Relaxed structures: Fm-3m SrSe(100) on I-42m Cu2CdSnTe4(001)

2 cells of SrSe(100) on 1 of Cu2CdSnTe4(001), with [010] along [100]; the film is strained by −0.6% and −0.6% in the plane and +0.4% along its normal. The learned potential PET-MAD placed the film on the substrate, for up to three pairs of terminations. DFT then relaxed up to 6 Å on each side of the interface, with the rest of the substrate held and the rest of the film rigid, and the same atoms of each slab alone.

The interface (4 Cd, 8 Cu, 12 Se, 4 Sn, 12 Sr and 16 Te atoms), relaxed in r2SCAN+rVV10:
56
Lattice="6.2137 0 0 0 6.2137 0 0 0 56" pbc="T T F"
Cu 3.115 0.028 7.549
Te 4.884 1.679 7.543
Te 1.371 4.562 7.543
Cd 3.104 3.095 9.251
Sn 6.209 6.207 9.323
Te 1.55 1.54 11.06
Te 4.655 4.668 11.059
Cu 3.107 0 12.386
Cu 0 3.107 12.386
Te 4.648 1.566 13.72
Te 1.566 4.648 13.72
Cd 0 0 15.474
Sn 3.107 3.107 15.474
Te 1.566 1.566 17.228
Te 4.648 4.648 17.228
Cu 3.107 0 18.562
Cu 0 3.107 18.562
Te 4.673 1.541 19.895
Te 1.541 4.673 19.895
Sn 0 0 21.649
Cd 3.107 3.107 21.649
Te 1.541 1.541 23.403
Te 4.673 4.673 23.403
Cu 3.107 0 24.737
Cu 0 3.107 24.737
Te 1.567 4.648 26.045
Te 4.636 1.578 26.077
Sn 3.036 3.076 27.823
Cd 6.182 6.174 27.795
Te 4.625 4.605 29.507
Te 1.662 1.399 29.563
Cu 5.9 2.646 30.531
Se 5.174 2.061 32.749
Sr 5.111 5.174 32.834
Sr 2.07 2.063 32.858
Se 1.993 5.161 32.855
Se 2.059 2.065 35.946
Sr 5.166 2.074 35.948
Sr 2.033 5.173 35.931
Se 5.138 5.179 35.935
Sr 2.045 2.067 39.063
Se 5.152 2.067 39.063
Se 2.045 5.174 39.063
Sr 5.152 5.174 39.063
Se 2.045 2.067 42.202
Sr 5.152 2.067 42.202
Sr 2.045 5.174 42.202
Se 5.152 5.174 42.202
Sr 2.051 2.072 45.342
Se 5.154 2.071 45.317
Se 2.047 5.178 45.317
Sr 5.157 5.178 45.342
Sr 5.154 2.071 48.384
Sr 2.047 5.178 48.384
Se 2.047 2.072 48.467
Se 5.154 5.179 48.467

The strained slab of Fm-3m SrSe(100) alone (12 Se and 12 Sr atoms), relaxed in r2SCAN+rVV10:
24
Lattice="6.2137 0 0 0 6.2137 0 0 0 28.8" pbc="T T F"
Sr 2.047 2.065 6.649
Se 5.154 2.066 6.566
Se 2.047 5.173 6.566
Sr 5.154 5.172 6.649
Se 2.046 2.065 9.716
Sr 5.154 2.064 9.69
Sr 2.047 5.17 9.69
Se 5.153 5.171 9.716
Sr 2.045 2.061 12.83
Se 5.152 2.061 12.83
Se 2.045 5.168 12.83
Sr 5.152 5.168 12.83
Se 2.045 2.061 15.969
Sr 5.152 2.061 15.969
Sr 2.045 5.168 15.969
Se 5.152 5.168 15.969
Sr 2.051 2.066 19.109
Se 5.154 2.065 19.084
Se 2.047 5.172 19.084
Sr 5.157 5.173 19.109
Se 2.047 2.067 22.234
Sr 5.154 2.066 22.151
Sr 2.047 5.173 22.151
Se 5.154 5.173 22.234
